Relaxed structures: Fd-3m ZnGa2O4(100) on Fd-3m ZnRh2O4(100)

1 cell of ZnGa2O4(100) on 1 of ZnRh2O4(100), with [011] along [011]; the film is strained by +2.2% and +2.2% in the plane and −2.6% along its normal. The learned potential PET-MAD placed the film on the substrate, for up to three pairs of terminations. DFT then relaxed up to 6 Å on each side of the interface, with the rest of the substrate held and the rest of the film rigid, and the same atoms of each slab alone.

The interface (18 Ga, 80 O, 22 Rh and 20 Zn atoms), relaxed in r2SCAN+rVV10:
140
Lattice="6.0143 0 0 0 6.0143 0 0 0 56" pbc="T T F"
O 1.665 3.435 6.946
Rh 0.313 4.628 7.291
O 4.829 5.679 7.399
Zn 2.681 2.93 8.396
O 6.008 1.282 9.32
O 0.009 4.556 9.284
Rh 1.445 5.937 9.316
Rh 4.527 5.96 9.27
O 2.981 1.316 9.358
O 2.994 4.582 9.418
Zn 5.99 2.848 10.403
O 1.644 0.003 11.373
O 4.38 0.005 11.368
Rh 3.003 1.497 11.429
Rh 3.007 4.51 11.44
O 1.618 3.003 11.52
O 4.376 3.005 11.523
Zn 6.002 0 12.49
O 3.007 1.62 13.477
O 3.007 4.395 13.477
O 0 1.62 13.641
Rh 1.504 3.007 13.559
Rh 4.511 3.007 13.559
O 0 4.395 13.641
Zn 3.007 0 14.622
O 1.388 3.007 15.603
O 4.627 3.007 15.603
Rh 0 1.504 15.686
Rh 0 4.511 15.686
O 1.388 0 15.768
O 4.627 0 15.768
Zn 3.007 3.007 16.749
O 0 1.388 17.73
O 0 4.627 17.73
Rh 1.504 0 17.812
Rh 4.511 0 17.812
O 3.007 1.388 17.894
O 3.007 4.627 17.894
Zn 0 3.007 18.875
O 1.62 0 19.856
O 4.395 0 19.856
Rh 3.007 1.504 19.938
Rh 3.007 4.511 19.938
O 1.62 3.007 20.02
O 4.395 3.007 20.02
Zn 0 0 21.002
O 3.007 1.62 21.983
O 3.007 4.395 21.983
O 0 1.62 22.147
Rh 1.504 3.007 22.065
Rh 4.511 3.007 22.065
O 0 4.395 22.147
Zn 3.007 0 23.128
O 1.388 3.007 24.109
O 4.627 3.007 24.109
Rh 0 1.504 24.191
Rh 0 4.511 24.191
O 1.388 0 24.273
O 4.627 0 24.273
Zn 3.008 3.007 25.254
O 0 1.386 26.233
O 0 4.627 26.233
Rh 1.502 0 26.313
Rh 4.509 0 26.312
O 3.006 1.382 26.389
O 3.006 4.631 26.389
Zn 0.007 3.007 27.375
Rh 2.998 1.507 28.432
Rh 2.998 4.506 28.432
O 1.62 6.013 28.353
O 4.385 6.014 28.351
O 1.607 3.006 28.545
O 4.38 3.006 28.495
Zn 6.007 6.013 29.491
O 3.001 1.661 30.466
Ga 1.527 3.006 30.531
Rh 4.548 3.006 30.529
O 3.001 4.351 30.466
O 0.068 1.639 30.606
O 0.068 4.373 30.606
Zn 3.057 6.013 31.553
O 1.391 3.006 32.499
Ga 0.055 1.5 32.575
O 4.746 3.006 32.554
Ga 0.054 4.512 32.575
O 1.392 6.013 32.629
O 4.72 6.013 32.623
Zn 3.049 3.006 33.579
O 0.051 1.336 34.529
O 0.051 4.676 34.529
O 3.056 1.338 34.648
O 3.057 4.673 34.648
Ga 1.554 6.013 34.592
Ga 4.56 6.013 34.589
Zn 0.049 3.006 35.602
O 4.4 0.004 36.545
O 1.716 6.009 36.544
Ga 3.057 1.501 36.607
Ga 3.056 4.509 36.607
O 1.714 3.001 36.672
O 4.399 3.012 36.672
Zn 0.051 6.012 37.62
O 3.061 1.663 38.57
Ga 1.554 3.005 38.634
Ga 4.561 3.006 38.635
O 3.052 4.346 38.57
O 0.054 1.662 38.697
O 0.045 4.346 38.695
Zn 3.056 6.011 39.646
O 1.393 3.011 40.596
O 4.723 3.001 40.595
O 1.391 0.004 40.724
Ga 0.049 1.502 40.658
Ga 0.05 4.508 40.658
O 4.721 6.008 40.723
Zn 3.058 3.005 41.672
O 0.044 1.339 42.621
O 0.054 4.67 42.621
O 3.052 1.339 42.747
O 3.062 4.669 42.748
Ga 1.554 6.013 42.686
Ga 4.561 6.012 42.685
Zn 5.99 3.005 43.689
O 1.715 3.037 44.649
O 1.728 5.993 44.644
Ga 3.069 1.517 44.703
Ga 3.083 4.507 44.706
O 4.39 6.008 44.651
O 4.368 3.015 44.835
Zn 0.04 5.886 45.696
Ga 1.422 3.033 46.518
O 2.92 1.705 46.642
O 0.108 1.601 46.694
O 0.01 4.252 46.779
O 2.959 4.36 46.754
Ga 4.511 3.018 46.932
Zn 2.492 0.034 47.626
Ga 6.013 1.333 48.616
O 4.631 2.398 48.724
O 1.371 0.385 49.071

The strained slab of Fd-3m ZnGa2O4(100) alone (18 Ga, 36 O and 9 Zn atoms), relaxed in r2SCAN+rVV10:
63
Lattice="6.0143 0 0 0 6.0143 0 0 0 32" pbc="T T F"
O 2.682 4.296 6.584
O 0.612 1.585 6.923
Ga 1.701 2.947 7.022
Zn 3.023 5.415 8.032
Ga 0.023 1.449 8.717
O 4.816 2.972 8.875
O 1.45 3.066 8.946
O 4.705 5.913 8.902
O 1.35 5.875 9.003
Ga 0.021 4.379 9.135
Zn 3.174 2.995 9.946
O 0.038 1.309 10.809
Ga 1.537 0.012 10.942
Ga 4.558 0.023 10.944
O 3.056 1.332 10.996
O 0.019 4.671 10.999
O 3.07 4.683 11.005
Zn 0.044 2.934 11.957
O 4.395 0.005 12.901
O 1.711 6.009 12.9
Ga 3.052 1.502 12.964
O 1.709 3.002 13.028
O 4.394 3.012 13.029
Ga 3.051 4.509 12.964
Zn 0.046 6.013 13.977
O 3.056 1.663 14.926
O 3.046 4.347 14.926
Ga 1.549 3.006 14.99
Ga 4.556 3.006 14.991
O 0.049 1.662 15.053
O 0.04 4.347 15.052
Zn 3.051 6.012 16.003
Ga 0.044 1.502 17.015
O 1.388 3.012 16.953
O 4.718 3.002 16.952
Ga 0.045 4.509 17.015
O 1.386 0.005 17.08
O 4.717 6.009 17.079
Zn 3.053 3.006 18.028
O 0.039 1.34 18.978
O 0.049 4.67 18.978
Ga 1.549 6.014 19.042
Ga 4.556 6.013 19.041
O 3.047 1.34 19.103
O 3.057 4.669 19.104
Zn 5.985 3.006 20.045
O 1.71 3.037 21.005
O 1.723 5.994 21
O 4.385 6.008 21.007
Ga 3.064 1.518 21.059
Ga 3.078 4.508 21.063
O 4.363 3.015 21.191
Zn 0.035 5.887 22.053
Ga 1.417 3.033 22.874
O 2.915 1.706 22.999
O 0.103 1.602 23.05
O 0.005 4.252 23.136
O 2.954 4.361 23.11
Ga 4.506 3.019 23.288
Zn 2.487 0.034 23.983
Ga 6.008 1.333 24.972
O 4.626 2.398 25.081
O 1.366 0.386 25.428

The interface (18 Ga, 80 O, 22 Rh and 20 Zn atoms), relaxed in r2SCAN+rVV10:
140
Lattice="6.0143 0 0 0 6.0143 0 0 0 56" pbc="T T F"
O 1.665 3.435 6.967
Rh 0.313 4.628 7.313
O 4.829 5.679 7.421
Zn 2.681 2.93 8.418
O 6.008 1.282 9.341
O 0.009 4.556 9.305
Rh 1.445 5.937 9.337
Rh 4.527 5.96 9.292
O 2.981 1.316 9.38
O 2.994 4.582 9.44
Zn 5.99 2.848 10.425
O 1.644 0.003 11.395
O 4.38 0.005 11.39
Rh 3.003 1.497 11.451
O 1.618 3.003 11.542
O 4.376 3.005 11.545
Rh 3.007 4.51 11.461
Zn 6.002 0 12.511
O 3.007 1.62 13.499
O 3.007 4.395 13.499
Rh 1.504 3.007 13.581
Rh 4.511 3.007 13.581
O 0 1.62 13.663
O 0 4.395 13.663
Zn 3.007 0 14.644
O 1.388 3.007 15.625
O 4.627 3.007 15.625
Rh 0 1.504 15.707
Rh 0 4.511 15.707
O 1.388 0 15.789
O 4.627 0 15.789
Zn 3.007 3.007 16.77
Rh 1.504 0 17.834
Rh 4.511 0 17.834
O 0 1.388 17.752
O 0 4.627 17.752
O 3.007 1.388 17.916
O 3.007 4.627 17.916
Zn 0 3.007 18.897
O 1.62 0 19.878
O 4.395 0 19.878
Rh 3.007 1.504 19.96
O 1.62 3.007 20.042
O 4.395 3.007 20.042
Rh 3.007 4.511 19.96
Zn 0 0 21.023
O 3.007 1.62 22.004
O 3.007 4.395 22.004
Rh 1.504 3.007 22.086
Rh 4.511 3.007 22.086
O 0 1.62 22.168
O 0 4.395 22.168
Zn 3.007 0 23.149
O 1.388 3.007 24.131
O 4.627 3.007 24.131
Rh 0 1.504 24.213
Rh 0 4.511 24.213
O 1.388 0 24.295
O 4.627 0 24.295
Zn 3.008 3.007 25.275
Rh 1.502 0 26.334
Rh 4.509 0 26.334
O 0 1.386 26.255
O 0 4.627 26.255
O 3.006 1.382 26.41
O 3.006 4.631 26.41
Zn 0.007 3.007 27.395
O 1.62 6.014 28.374
O 4.385 6.014 28.373
Rh 2.998 1.507 28.453
O 4.38 3.006 28.517
Rh 2.998 4.506 28.453
O 1.607 3.006 28.566
Zn 6.007 6.013 29.511
O 3.001 1.661 30.487
O 3.001 4.351 30.487
O 0.068 1.639 30.627
Ga 1.527 3.006 30.551
Rh 4.548 3.006 30.551
O 0.068 4.373 30.627
Zn 3.057 6.013 31.573
O 1.391 3.006 32.52
Ga 0.054 1.5 32.595
O 4.745 3.006 32.575
Ga 0.054 4.512 32.595
O 1.392 6.013 32.65
O 4.72 6.013 32.644
Zn 3.049 3.006 33.599
Ga 4.56 -0.001 34.609
O 0.051 1.336 34.55
O 0.051 4.676 34.55
Ga 1.554 6.013 34.612
O 3.056 1.339 34.669
O 3.057 4.674 34.669
Zn 0.048 3.006 35.622
O 4.4 0.004 36.565
Ga 3.056 1.502 36.627
Ga 3.056 4.509 36.627
O 1.716 6.009 36.564
O 1.714 3.001 36.692
O 4.398 3.012 36.693
Zn 0.051 6.013 37.641
O 3.061 1.663 38.59
O 3.051 4.347 38.59
O 0.054 1.662 38.717
Ga 1.554 3.005 38.654
Ga 4.561 3.006 38.655
O 0.045 4.347 38.716
Zn 3.056 6.012 39.666
O 1.393 3.011 40.617
O 4.723 3.002 40.616
O 1.391 0.005 40.744
Ga 0.049 1.502 40.679
Ga 0.049 4.509 40.679
O 4.721 6.009 40.743
Zn 3.058 3.005 41.692
O 0.044 1.339 42.641
O 0.053 4.67 42.641
Ga 1.554 6.013 42.706
Ga 4.561 6.012 42.705
O 3.052 1.34 42.767
O 3.061 4.669 42.768
Zn 0.049 3.006 43.669
Ga 3.057 1.504 44.725
O 1.712 3.004 44.736
O 4.401 3.003 44.739
Ga 3.057 4.51 44.732
O 1.716 6.011 44.678
O 4.399 6.011 44.678
Zn 0.051 5.951 45.743
O 3.057 1.745 46.687
Ga 1.505 3.011 46.661
Ga 4.608 3.01 46.663
O 3.059 4.305 46.718
O 0.049 4.256 46.824
O 0.05 1.665 46.915
Zn 3.061 0.007 47.85
Ga 0.053 0.424 48.625
O 1.673 0.216 49.046
O 4.446 0.225 49.048

The strained slab of Fd-3m ZnGa2O4(100) alone (18 Ga, 36 O and 9 Zn atoms), relaxed in r2SCAN+rVV10:
63
Lattice="6.0143 0 0 0 6.0143 0 0 0 32" pbc="T T F"
O 2.682 4.297 6.606
O 0.612 1.585 6.946
Ga 1.701 2.947 7.044
Zn 3.023 5.415 8.054
Ga 0.023 1.45 8.739
O 4.815 2.972 8.897
O 4.705 5.913 8.923
O 1.449 3.066 8.967
O 1.35 5.875 9.025
Ga 0.021 4.379 9.157
Zn 3.174 2.996 9.968
O 0.038 1.309 10.831
Ga 1.536 0.012 10.964
Ga 4.558 0.023 10.966
O 3.057 1.332 11.017
O 0.019 4.672 11.021
O 3.07 4.683 11.026
Zn 0.044 2.934 11.979
O 4.395 0.005 12.923
O 1.711 6.009 12.922
Ga 3.052 1.502 12.985
O 1.709 3.002 13.05
Ga 3.051 4.509 12.985
O 4.394 3.012 13.05
Zn 0.046 6.013 13.998
O 3.056 1.663 14.948
O 3.047 4.347 14.948
Ga 1.549 3.006 15.012
Ga 4.556 3.007 15.013
O 0.05 1.662 15.075
O 0.04 4.347 15.074
Zn 3.051 6.012 16.024
Ga 0.044 1.502 17.037
O 1.388 3.012 16.974
O 4.718 3.002 16.974
Ga 0.045 4.509 17.037
O 1.387 0.005 17.102
O 4.717 6.009 17.101
Zn 3.053 3.006 18.05
O 0.039 1.34 18.999
O 0.049 4.67 18.999
O 3.048 1.34 19.125
O 3.057 4.669 19.126
Ga 1.549 6.014 19.064
Ga 4.556 6.013 19.063
Zn 0.045 3.006 20.027
O 1.712 6.011 21.036
O 4.394 6.011 21.036
Ga 3.052 1.505 21.083
O 1.707 3.004 21.094
O 4.397 3.003 21.096
Ga 3.053 4.51 21.09
Zn 0.046 5.951 22.101
O 3.053 1.745 23.044
Ga 1.5 3.011 23.019
Ga 4.603 3.011 23.021
O 3.054 4.305 23.076
O 0.044 4.256 23.182
O 0.045 1.665 23.273
Zn 3.056 0.007 24.208
Ga 0.049 0.424 24.983
O 1.669 0.217 25.404
O 4.441 0.225 25.406
